Relaxed structures from a DFT study of these cases:
- Cl in place of one Ti atom 2.2 Å below the Ti(0001) surface
- Cl in place of one Ti atom 4.5 Å below the Ti(0001) surface

They can include metastable forms, forms that only their symmetry keeps from distorting, and reference structures, such as a clean host or a free molecule. Many lattices were held, and may come from another functional. Learned potentials proposed many of the starting structures, and made any amorphous part.

A slab (1 Cl and 41 Ti atoms), relaxed in rev-vdW-DF2 with the first 14 atoms held:
42
Lattice="7.7096 0 0 -3.8548 6.6767 0 0 0 25" pbc="T T F"
Ti 6.058 0.318 5.5
Ti 1.101 1.272 5.5
Ti 3.855 2.225 5.5
Ti -1.101 3.179 5.5
Ti 1.652 4.133 5.5
Ti 4.405 5.087 5.5
Ti -0.551 6.041 5.5
Ti 4.406 0.636 7.805
Ti -0.551 1.59 7.805
Ti 2.203 2.543 7.805
Ti 4.956 3.497 7.805
Ti 0 4.451 7.805
Ti 2.753 5.405 7.805
Ti -2.203 6.359 7.805
Ti 1.104 1.272 10.129
Ti 3.869 2.207 10.139
Ti -1.091 3.193 10.126
Ti 4.387 5.107 10.15
Ti -0.56 6.043 10.149
Ti 6.042 0.294 10.153
Ti 1.674 4.143 10.155
Ti -0.581 1.565 12.389
Ti 2.182 2.549 12.402
Ti 4.941 3.548 12.389
Ti 0.04 4.46 12.427
Ti -2.199 6.344 12.447
Ti 4.432 0.636 12.455
Ti 2.784 5.414 12.56
Ti 1.066 1.275 14.72
Ti 3.855 2.266 14.709
Ti -1.114 3.136 14.661
Ti 1.678 4.156 14.793
Ti -0.548 6.069 14.797
Ti 6.101 0.283 14.853
Ti 4.448 5.11 14.87
Ti -0.492 1.674 16.904
Ti 2.223 2.507 16.875
Ti 5.011 3.451 16.872
Ti -0.09 4.419 16.895
Ti 4.395 0.744 16.981
Ti -2.076 6.514 17.039
Cl -0.246 5.962 18.809

A slab (1 Cl and 41 Ti atoms), relaxed in rev-vdW-DF2 with the first 14 atoms held:
42
Lattice="7.7096 0 0 -3.8548 6.6767 0 0 0 25" pbc="T T F"
Ti 6.058 0.318 5.5
Ti 1.101 1.272 5.5
Ti 3.855 2.225 5.5
Ti -1.101 3.179 5.5
Ti 1.652 4.133 5.5
Ti 4.405 5.087 5.5
Ti -0.551 6.041 5.5
Ti 4.406 0.636 7.805
Ti -0.551 1.59 7.805
Ti 2.203 2.543 7.805
Ti 4.956 3.497 7.805
Ti 0 4.451 7.805
Ti 2.753 5.405 7.805
Ti -2.203 6.359 7.805
Ti 1.102 1.275 10.138
Ti 3.868 2.216 10.132
Ti -1.099 3.178 10.127
Ti 1.676 4.145 10.149
Ti -0.567 6.045 10.136
Ti 6.052 0.292 10.158
Ti 4.387 5.099 10.158
Ti 4.416 0.632 12.428
Ti -0.588 1.568 12.407
Ti 2.195 2.552 12.401
Ti 4.945 3.54 12.415
Ti 0.039 4.449 12.401
Ti -2.2 6.325 12.44
Ti 2.763 5.413 12.571
Ti 1.108 1.237 14.696
Ti 3.884 2.244 14.709
Ti -1.102 3.219 14.696
Ti 1.637 4.124 14.801
Ti -0.536 6.007 14.779
Ti 6.059 0.292 14.85
Ti 4.385 5.079 14.892
Ti -0.479 1.677 16.838
Ti 4.336 0.689 16.931
Ti 2.222 2.486 16.887
Ti -0.059 4.44 16.934
Ti 4.957 3.37 16.95
Ti -2.196 6.475 16.978
Cl -1.887 4.814 18.769

A slab (1 Cl and 41 Ti atoms), relaxed in rev-vdW-DF2 with the first 14 atoms held:
42
Lattice="7.7096 0 0 -3.8548 6.6767 0 0 0 25" pbc="T T F"
Ti 6.058 0.318 5.5
Ti 1.101 1.272 5.5
Ti 3.855 2.225 5.5
Ti -1.101 3.179 5.5
Ti 1.652 4.133 5.5
Ti 4.405 5.087 5.5
Ti -0.551 6.041 5.5
Ti 4.406 0.636 7.805
Ti -0.551 1.59 7.805
Ti 2.203 2.543 7.805
Ti 4.956 3.497 7.805
Ti 0 4.451 7.805
Ti 2.753 5.405 7.805
Ti -2.203 6.359 7.805
Ti 6.104 0.354 10.143
Ti 1.077 1.305 10.102
Ti 1.584 4.18 10.141
Ti 4.349 4.986 10.101
Ti 3.911 2.182 10.189
Ti -1.088 3.256 10.205
Ti -0.475 6.038 10.208
Ti -2.333 6.358 12.227
Ti 2.245 2.639 12.311
Ti 2.802 5.422 12.346
Ti -0.556 1.638 12.438
Ti 4.507 0.591 12.503
Ti 4.97 3.439 12.508
Ti -0.036 4.4 12.713
Cl -1.028 6.541 14.318
Ti 2.158 4.062 14.622
Ti 1.117 1.519 14.715
Ti 4.827 4.941 14.746
Ti 6.4 0.214 14.876
Ti -1.059 2.967 15.045
Ti 3.968 1.988 15.064
Ti 0.338 5.322 15.898
Ti -1.909 6.659 16.809
Ti 3.099 5.458 16.922
Ti 2.121 2.767 16.952
Ti 5.058 3.611 17.077
Ti -0.29 1.529 17.244
Ti 4.913 0.774 17.286

A slab (1 Cl and 41 Ti atoms), relaxed in rev-vdW-DF2 with the first 14 atoms held:
42
Lattice="7.7096 0 0 -3.8548 6.6767 0 0 0 25" pbc="T T F"
Ti 6.058 0.318 5.5
Ti 1.101 1.272 5.5
Ti 3.855 2.225 5.5
Ti -1.101 3.179 5.5
Ti 1.652 4.133 5.5
Ti 4.405 5.087 5.5
Ti -0.551 6.041 5.5
Ti 4.406 0.636 7.805
Ti -0.551 1.59 7.805
Ti 2.203 2.543 7.805
Ti 4.956 3.497 7.805
Ti 0 4.451 7.805
Ti 2.753 5.405 7.805
Ti -2.203 6.359 7.805
Ti 6.155 0.331 10.126
Ti 4.348 5.018 10.102
Ti 1.078 1.304 10.165
Ti 3.873 2.243 10.164
Ti -1.095 3.204 10.199
Ti 1.595 4.21 10.154
Ti -0.55 5.999 10.187
Ti 4.547 0.609 12.319
Ti -2.328 6.273 12.304
Ti 2.173 2.656 12.378
Ti 2.762 5.4 12.441
Ti -0.57 1.65 12.51
Ti 4.973 3.513 12.49
Ti -0.016 4.456 12.606
Cl 2.785 0.823 13.801
Ti 6.003 0.491 14.92
Ti 1.646 4.338 14.864
Ti 4.383 5.275 14.917
Ti 0.908 1.522 15.033
Ti 3.91 2.527 14.993
Ti -1.185 3.395 15.001
Ti -0.496 6.1 15.591
Ti 2.099 2.806 17.028
Ti 2.6 5.718 17.058
Ti -0.732 1.863 17.197
Ti 4.822 3.891 17.17
Ti 1.315 0.039 17.252
Ti 4.425 1.12 17.275

A slab (1 Cl and 41 Ti atoms), relaxed in rev-vdW-DF2 with the first 14 atoms held:
42
Lattice="7.7096 0 0 -3.8548 6.6767 0 0 0 25" pbc="T T F"
Ti 6.058 0.318 5.5
Ti 1.101 1.272 5.5
Ti 3.855 2.225 5.5
Ti -1.101 3.179 5.5
Ti 1.652 4.133 5.5
Ti 4.405 5.087 5.5
Ti -0.551 6.041 5.5
Ti 4.406 0.636 7.805
Ti -0.551 1.59 7.805
Ti 2.203 2.543 7.805
Ti 4.956 3.497 7.805
Ti 0 4.451 7.805
Ti 2.753 5.405 7.805
Ti -2.203 6.359 7.805
Ti 1.084 1.31 10.108
Ti 3.833 2.164 10.134
Ti 1.702 4.135 10.147
Ti 6.054 0.307 10.173
Ti -1.093 3.176 10.171
Ti 4.376 5.104 10.202
Ti -0.53 6.049 10.183
Ti -0.522 1.597 12.422
Ti 2.196 2.551 12.42
Ti 4.877 3.399 12.354
Ti 0.082 4.441 12.418
Ti -2.216 6.484 12.364
Ti 4.439 0.64 12.51
Ti 2.735 5.426 12.501
Cl -1.803 4.783 13.936
Ti 6.366 0.376 14.883
Ti 1.467 1.237 14.911
Ti 3.957 2.124 14.892
Ti 1.833 4.146 14.884
Ti -0.779 2.904 15.013
Ti -0.071 5.959 15.051
Ti 4.466 5.082 15.792
Ti 5.332 2.011 17.049
Ti 2.484 2.918 17.045
Ti 2.885 0.395 17.112
Ti 0.054 1.132 17.096
Ti -0.119 4.155 17.145
Ti 1.902 5.761 17.109

A slab (1 Cl and 41 Ti atoms), relaxed in rev-vdW-DF2 with the first 14 atoms held:
42
Lattice="7.7096 0 0 -3.8548 6.6767 0 0 0 25" pbc="T T F"
Ti 6.058 0.318 5.5
Ti 1.101 1.272 5.5
Ti 3.855 2.225 5.5
Ti -1.101 3.179 5.5
Ti 1.652 4.133 5.5
Ti 4.405 5.087 5.5
Ti -0.551 6.041 5.5
Ti 4.406 0.636 7.805
Ti -0.551 1.59 7.805
Ti 2.203 2.543 7.805
Ti 4.956 3.497 7.805
Ti 0 4.451 7.805
Ti 2.753 5.405 7.805
Ti -2.203 6.359 7.805
Ti 6.018 0.311 10.104
Ti 1.117 1.242 10.094
Ti 3.842 2.238 10.136
Ti 1.689 4.114 10.113
Ti 4.462 5.085 10.122
Ti -0.538 6.057 10.117
Ti -1.085 3.177 10.171
Ti 4.376 0.737 12.435
Ti 0.147 4.603 12.372
Ti 2.841 5.418 12.379
Ti 2.19 2.621 12.496
Ti 4.897 3.534 12.451
Ti -2.07 6.253 12.524
Cl 0.051 1.254 13.005
Ti -0.794 3.061 14.616
Ti 1.966 4.103 14.819
Ti -0.293 5.995 14.817
Ti 6.255 0.281 14.866
Ti 4.101 2.221 14.869
Ti 4.782 4.989 14.92
Ti 1.491 1.192 15.087
Ti 0.227 4.341 16.863
Ti 3.049 5.388 16.949
Ti 4.588 0.606 17.012
Ti -0.347 1.572 16.984
Ti 5.327 3.391 17
Ti 2.536 2.605 17.13
Ti -1.873 6.247 17.159

A slab (1 Cl and 41 Ti atoms), relaxed in rev-vdW-DF2 with the first 14 atoms held:
42
Lattice="7.7096 0 0 -3.8548 6.6767 0 0 0 25" pbc="T T F"
Ti 6.058 0.318 5.5
Ti 1.101 1.272 5.5
Ti 3.855 2.225 5.5
Ti -1.101 3.179 5.5
Ti 1.652 4.133 5.5
Ti 4.405 5.087 5.5
Ti -0.551 6.041 5.5
Ti 4.406 0.636 7.805
Ti -0.551 1.59 7.805
Ti 2.203 2.543 7.805
Ti 4.956 3.497 7.805
Ti 0 4.451 7.805
Ti 2.753 5.405 7.805
Ti -2.203 6.359 7.805
Ti 1.128 1.235 10.105
Ti 3.855 2.271 10.112
Ti -1.078 3.208 10.092
Ti 1.623 4.186 10.122
Ti 4.402 5.069 10.137
Ti -0.574 6.043 10.116
Ti 6.051 0.337 10.181
Ti 4.184 0.682 12.373
Ti 2.145 2.612 12.375
Ti 2.75 5.322 12.45
Ti -2.28 6.27 12.442
Ti 4.901 3.427 12.492
Ti 0.024 4.622 12.526
Cl -0.544 2.283 13.005
Ti 6.004 0.636 14.583
Ti 3.73 2.499 14.811
Ti -0.647 6.275 14.829
Ti 1.034 1.43 14.867
Ti 1.542 4.501 14.92
Ti 4.285 5.291 14.867
Ti -1.223 3.545 15.087
Ti 4.393 0.875 16.857
Ti 2.068 2.792 16.934
Ti -0.642 1.758 16.978
Ti 2.657 5.775 16.99
Ti -2.275 6.515 17.027
Ti 4.732 3.741 17.127
Ti -0.068 4.78 17.167
